Relaxed point defects in V3Ge2Si4 (C222)

Each is one defect in a periodic cell, named by the atoms that it adds and removes. Nearby atoms may have rearranged, and its site needn't be the most stable one. Unless it was free, the lattice is the bulk crystal's, which may come from another functional.

One interstitial H atom (Ge8HSi16V12, net moment 3.3 μB), relaxed in r2SCAN with the lattice free:
37
Lattice="-9.2646 0 -0.0143 -13.8872 0 6.3989 4.6323 8.001 0.0072" pbc="T T T"
H -4.651 2.828 0
Si -8.136 0.649 1.042
V -5.832 2.01 1.014
V -1.173 2.018 1.038
Si -8.116 3.383 1.047
V -3.49 6.011 1.033
V 1.143 6.018 1.046
Si -5.793 7.382 1.046
Si -3.493 0.619 1.057
Si -3.347 3.447 1.093
Si -5.832 4.672 1.061
Si -1.141 4.671 1.054
Si -1.167 7.377 1.055
V -11.595 0.013 3.199
V -6.963 0.008 3.206
Ge -13.919 1.334 3.186
Ge -9.271 1.334 3.212
Ge -11.595 2.66 3.199
Ge -6.963 2.704 3.206
V -9.282 4.015 3.216
V -4.643 4.015 3.196
Ge -11.595 5.331 3.199
Ge -6.963 5.337 3.206
Ge -9.279 6.703 3.206
Ge -4.646 6.703 3.206
Si -19.697 0.619 5.342
Si -10.579 3.447 5.319
Si -17.358 4.672 5.337
Si -15.054 0.649 5.356
V -17.358 2.01 5.384
V -12.752 2.018 5.375
Si -15.074 3.383 5.352
Si -12.784 4.671 5.358
V -15.068 6.018 5.366
V -10.436 6.011 5.38
Si -12.758 7.377 5.358
Si -8.132 7.382 5.367
